Relaxed structures: P4/nmm CaHBr(001) on F-43m InP(100)

5 cells of CaHBr(001) on 4 of InP(100), with [2-10] along [01-1]; the film is strained by −3.1% and −3.1% in the plane and +4.4% along its normal. The learned potential PET-MAD placed the film on the substrate, for up to three pairs of terminations. DFT then relaxed up to 6 Å on each side of the interface, with the rest of the substrate held and the rest of the film rigid, and the same atoms of each slab alone.

The interface (30 Br, 30 Ca, 30 H, 32 In and 32 P atoms), relaxed in r2SCAN+rVV10:
154
Lattice="0 8.3241 0 -8.3241 0 0 0 0 60.48" pbc="T T F"
In -0.001 0.005 7.076
In -4.163 4.167 7.076
P -4.161 1.784 7.282
P 0.001 2.387 7.284
P -8.323 5.946 7.282
P -4.161 6.549 7.284
In -6.242 2.08 8.837
In -2.084 2.08 8.838
In -6.247 6.242 8.838
In -2.08 6.242 8.837
P -6.236 4.16 10.325
P -2.088 4.161 10.325
P -6.25 8.323 10.325
P -2.074 8.322 10.325
In -4.162 0 11.788
In 0 0 11.788
In -4.162 4.162 11.788
In 0 4.162 11.788
P -4.162 2.081 13.26
P 0 2.081 13.26
P -4.162 6.243 13.26
P 0 6.243 13.26
In -6.243 2.081 14.731
In -2.081 2.081 14.731
In -6.243 6.243 14.731
In -2.081 6.243 14.731
P -6.243 0 16.203
P -2.081 0 16.203
P -6.243 4.162 16.203
P -2.081 4.162 16.203
In -4.162 0 17.674
In 0 0 17.674
In -4.162 4.162 17.674
In 0 4.162 17.674
P -4.162 2.081 19.146
P 0 2.081 19.146
P -4.162 6.243 19.146
P 0 6.243 19.146
In -6.243 2.081 20.617
In -2.081 2.081 20.617
In -6.243 6.243 20.617
In -2.081 6.243 20.617
P -6.243 0 22.089
P -2.081 0 22.089
P -6.243 4.162 22.089
P -2.081 4.162 22.089
In -4.162 0 23.56
In 0 0 23.56
In -4.162 4.162 23.56
In 0 4.162 23.56
P -4.158 2.076 25.026
P -0.013 2.086 25.027
P -0.003 6.236 25.035
P -4.153 6.25 25.032
In -6.248 2.076 26.492
In -2.087 2.092 26.525
In -6.237 6.234 26.509
In -2.079 6.252 26.532
P -1.761 0.016 28.088
P -5.951 4.143 28.057
P -2.405 4.172 28.09
P -6.534 8.322 28.052
In -4.151 0.034 28.36
In -0.014 4.135 28.356
Br -3.832 1.452 31.517
Br -0.458 3.118 31.542
Br -5.479 4.809 31.623
Br -2.151 6.442 31.566
Br -7.152 8.106 31.634
Ca -1.32 0.612 32.939
Ca -2.985 3.962 32.934
Ca -6.308 2.289 32.962
Ca -7.975 5.625 32.984
Ca -4.648 7.28 32.982
H -2.151 2.288 34.245
H -5.471 0.633 34.282
H -7.987 1.464 34.271
H -4.636 3.115 34.268
H -7.149 3.947 34.282
H -1.321 4.777 34.269
H -3.806 5.615 34.284
H -6.312 6.452 34.301
H -0.497 7.285 34.286
H -2.981 8.123 34.271
Ca -3.81 1.459 35.595
Ca -0.489 3.119 35.592
Ca -5.477 4.783 35.588
Ca -2.151 6.45 35.594
Ca -7.147 8.12 35.588
Br -1.317 0.624 36.968
Br -6.312 2.289 36.968
Br -2.982 3.954 36.968
Br -7.977 5.618 36.968
Br -4.647 7.283 36.968
Br -3.814 1.458 39.76
Br -0.484 3.123 39.76
Br -5.478 4.788 39.76
Br -2.149 6.452 39.76
Br -7.143 8.117 39.76
Ca -1.317 0.625 41.145
Ca -6.311 2.29 41.145
Ca -2.982 3.955 41.145
Ca -7.976 5.62 41.145
Ca -4.647 7.284 41.145
H -5.481 0.625 42.478
H -7.975 1.454 42.478
H -2.152 2.29 42.478
H -4.646 3.119 42.478
H -7.146 3.955 42.478
H -1.316 4.784 42.478
H -3.816 5.619 42.478
H -6.31 6.449 42.478
H -0.487 7.284 42.478
H -2.981 8.114 42.478
Ca -3.814 1.457 43.808
Ca -0.485 3.122 43.808
Ca -5.479 4.786 43.808
Ca -2.15 6.451 43.808
Ca -7.144 8.116 43.808
Br -1.317 0.624 45.193
Br -6.312 2.289 45.193
Br -2.982 3.954 45.193
Br -7.977 5.618 45.193
Br -4.647 7.283 45.193
Br -3.814 1.458 47.985
Br -0.484 3.123 47.985
Br -5.478 4.788 47.985
Br -2.149 6.452 47.985
Br -7.143 8.117 47.985
Ca -1.321 0.627 49.355
Ca -6.316 2.292 49.355
Ca -2.986 3.956 49.355
Ca -7.981 5.621 49.355
Ca -4.651 7.286 49.355
H -5.481 0.627 50.681
H -7.981 1.457 50.681
H -2.152 2.292 50.681
H -4.651 3.122 50.681
H -7.146 3.957 50.681
H -1.322 4.787 50.681
H -3.817 5.621 50.681
H -6.316 6.452 50.681
H -0.487 7.286 50.681
H -2.986 8.117 50.681
Ca -3.816 1.461 52.002
Ca -0.486 3.126 52.002
Ca -5.481 4.791 52.002
Ca -2.151 6.455 52.002
Ca -7.146 8.12 52.002
Br -1.319 0.629 53.412
Br -6.313 2.293 53.412
Br -2.983 3.958 53.412
Br -7.978 5.623 53.412
Br -4.648 7.288 53.412

The strained slab of P4/nmm CaHBr(001) alone (30 Br, 30 Ca and 30 H atoms), relaxed in r2SCAN+rVV10:
90
Lattice="0 8.3241 0 -8.3241 0 0 0 0 35.84" pbc="T T F"
Br -3.815 1.458 6.986
Br -0.484 3.124 6.986
Br -5.479 4.789 6.984
Br -2.15 6.454 6.986
Br -7.145 8.118 6.984
Ca -1.317 0.627 8.392
Ca -6.312 2.292 8.392
Ca -2.983 3.957 8.391
Ca -7.977 5.623 8.395
Ca -4.648 7.287 8.395
H -5.481 0.625 9.714
H -7.976 1.457 9.712
H -2.151 2.288 9.715
H -4.649 3.122 9.714
H -7.144 3.954 9.714
H -1.318 4.787 9.713
H -3.817 5.618 9.713
H -6.313 6.452 9.714
H -0.486 7.283 9.714
H -2.984 8.116 9.714
Ca -3.815 1.457 11.038
Ca -0.485 3.121 11.037
Ca -5.479 4.786 11.038
Ca -2.15 6.452 11.039
Ca -7.145 8.116 11.04
Br -1.316 0.623 12.412
Br -6.31 2.288 12.412
Br -2.981 3.952 12.412
Br -7.975 5.617 12.412
Br -4.646 7.282 12.412
Br -3.812 1.457 15.204
Br -0.483 3.122 15.204
Br -5.477 4.786 15.204
Br -2.147 6.451 15.204
Br -7.142 8.116 15.204
Ca -1.316 0.624 16.589
Ca -6.31 2.289 16.589
Ca -2.981 3.954 16.589
Ca -7.975 5.618 16.589
Ca -4.645 7.283 16.589
H -5.48 0.624 17.923
H -7.974 1.453 17.922
H -2.15 2.289 17.923
H -4.644 3.118 17.922
H -7.145 3.953 17.923
H -1.315 4.783 17.922
H -3.815 5.618 17.923
H -6.309 6.448 17.922
H -0.485 7.283 17.923
H -2.979 8.113 17.922
Ca -3.813 1.456 19.253
Ca -0.484 3.12 19.253
Ca -5.478 4.785 19.253
Ca -2.148 6.45 19.253
Ca -7.143 8.115 19.253
Br -1.316 0.623 20.637
Br -6.31 2.288 20.637
Br -2.981 3.952 20.637
Br -7.975 5.617 20.637
Br -4.646 7.282 20.637
Br -3.812 1.457 23.429
Br -0.483 3.122 23.429
Br -5.477 4.786 23.429
Br -2.147 6.451 23.429
Br -7.142 8.116 23.429
Ca -1.32 0.625 24.8
Ca -6.315 2.29 24.8
Ca -2.985 3.955 24.8
Ca -7.979 5.62 24.8
Ca -4.65 7.285 24.8
H -5.48 0.626 26.125
H -7.98 1.456 26.125
H -2.151 2.291 26.125
H -4.65 3.121 26.125
H -7.145 3.955 26.125
H -1.32 4.786 26.125
H -3.815 5.62 26.125
H -6.315 6.451 26.125
H -0.486 7.285 26.125
H -2.985 8.115 26.125
Ca -3.815 1.46 27.446
Ca -0.485 3.125 27.446
Ca -5.479 4.789 27.446
Ca -2.15 6.454 27.446
Ca -7.144 8.119 27.446
Br -1.317 0.627 28.856
Br -6.312 2.292 28.856
Br -2.982 3.957 28.856
Br -7.976 5.622 28.856
Br -4.647 7.287 28.856

The interface (30 Br, 30 Ca, 30 H, 32 In and 32 P atoms), relaxed in r2SCAN+rVV10:
154
Lattice="0 8.3241 0 -8.3241 0 0 0 0 61.44" pbc="T T F"
P -4.158 2.026 6.609
P -8.32 6.188 6.609
In -5.768 2.087 8.431
In -2.56 2.091 8.441
In -1.606 6.25 8.431
In -6.722 6.253 8.441
P -6.248 0.008 9.843
P -2.081 0.005 9.839
P -6.243 4.167 9.839
P -2.086 4.17 9.843
In -0.003 0.025 11.338
In -0.002 4.137 11.334
In -4.165 4.187 11.338
In -4.164 8.3 11.334
P -4.162 2.081 12.802
P 0 2.081 12.802
P -4.162 6.243 12.802
P 0 6.243 12.802
In -6.243 2.081 14.274
In -2.081 2.081 14.274
In -6.243 6.243 14.274
In -2.081 6.243 14.274
P -6.243 0 15.745
P -2.081 0 15.745
P -6.243 4.162 15.745
P -2.081 4.162 15.745
In -4.162 0 17.217
In 0 0 17.217
In -4.162 4.162 17.217
In 0 4.162 17.217
P -4.162 2.081 18.688
P 0 2.081 18.688
P -4.162 6.243 18.688
P 0 6.243 18.688
In -6.243 2.081 20.16
In -2.081 2.081 20.16
In -6.243 6.243 20.16
In -2.081 6.243 20.16
P -6.243 0 21.631
P -2.081 0 21.631
P -6.243 4.162 21.631
P -2.081 4.162 21.631
In -4.162 0 23.103
In 0 0 23.103
In -4.162 4.162 23.103
In 0 4.162 23.103
P -4.162 2.081 24.574
P 0 2.081 24.574
P -4.162 6.243 24.574
P 0 6.243 24.574
In -6.23 2.001 26.019
In -6.233 6.338 25.994
In -2.127 1.997 26.127
In -2.075 6.358 26.093
P -6.302 4.193 27.332
P -2.375 4.228 27.587
P -5.864 8.275 27.551
P -2.067 8.32 27.762
In -8.047 0.456 28.622
In -0.139 3.771 28.552
In -5.268 3.288 29.512
P -3.096 4.523 29.664
In -3.998 7.52 29.7
P -7.51 2.28 30.337
Br -5.004 1.291 32.989
Br -1.725 2.959 33.015
Br -6.657 4.66 32.962
Br -3.355 6.272 33.041
Br -0.047 7.913 32.954
Ca -7.529 2.123 34.306
Ca -2.522 0.46 34.391
Ca -4.192 3.785 34.406
Ca -0.861 5.445 34.387
Ca -5.86 7.125 34.389
H -6.701 0.468 35.673
H -0.85 1.289 35.68
H -3.364 2.118 35.708
H -5.874 2.953 35.678
H -0.019 3.78 35.676
H -2.525 4.62 35.711
H -5.031 5.455 35.704
H -7.522 6.285 35.694
H -1.691 7.117 35.7
H -4.196 7.954 35.7
Ca -5.034 1.293 37.008
Ca -1.69 2.952 37.004
Ca -6.694 4.616 37.012
Ca -3.361 6.286 37.016
Ca -0.03 7.954 37.01
Br -2.529 0.458 38.385
Br -7.524 2.123 38.385
Br -4.194 3.788 38.385
Br -0.865 5.452 38.385
Br -5.859 7.117 38.385
Br -5.025 1.292 41.177
Br -1.696 2.957 41.177
Br -6.69 4.622 41.177
Br -3.361 6.287 41.177
Br -0.031 7.951 41.177
Ca -2.529 0.459 42.562
Ca -7.523 2.124 42.562
Ca -4.194 3.789 42.562
Ca -0.864 5.454 42.562
Ca -5.859 7.118 42.562
H -6.693 0.459 43.895
H -0.863 1.288 43.895
H -3.364 2.124 43.895
H -5.857 2.953 43.895
H -0.034 3.789 43.895
H -2.528 4.618 43.895
H -5.028 5.454 43.895
H -7.522 6.283 43.895
H -1.699 7.118 43.895
H -4.193 7.948 43.895
Ca -5.027 1.291 45.225
Ca -1.697 2.956 45.225
Ca -6.691 4.62 45.225
Ca -3.362 6.285 45.225
Ca -0.032 7.95 45.225
Br -2.529 0.458 46.61
Br -7.524 2.123 46.61
Br -4.194 3.788 46.61
Br -0.865 5.452 46.61
Br -5.859 7.117 46.61
Br -5.025 1.292 49.402
Br -1.696 2.957 49.402
Br -6.69 4.622 49.402
Br -3.361 6.287 49.402
Br -0.031 7.951 49.402
Ca -2.533 0.461 50.772
Ca -7.528 2.126 50.772
Ca -4.198 3.79 50.772
Ca -0.869 5.455 50.772
Ca -5.863 7.12 50.772
H -6.694 0.461 52.098
H -0.869 1.291 52.098
H -3.364 2.126 52.098
H -5.863 2.956 52.098
H -0.034 3.791 52.098
H -2.534 4.621 52.098
H -5.029 5.455 52.098
H -7.528 6.286 52.098
H -1.699 7.12 52.098
H -4.198 7.951 52.098
Ca -5.028 1.295 53.419
Ca -1.698 2.96 53.419
Ca -6.693 4.625 53.419
Ca -3.363 6.29 53.419
Ca -0.034 7.954 53.419
Br -2.53 0.463 54.828
Br -7.525 2.128 54.828
Br -4.195 3.792 54.828
Br -0.866 5.457 54.828
Br -5.86 7.122 54.828
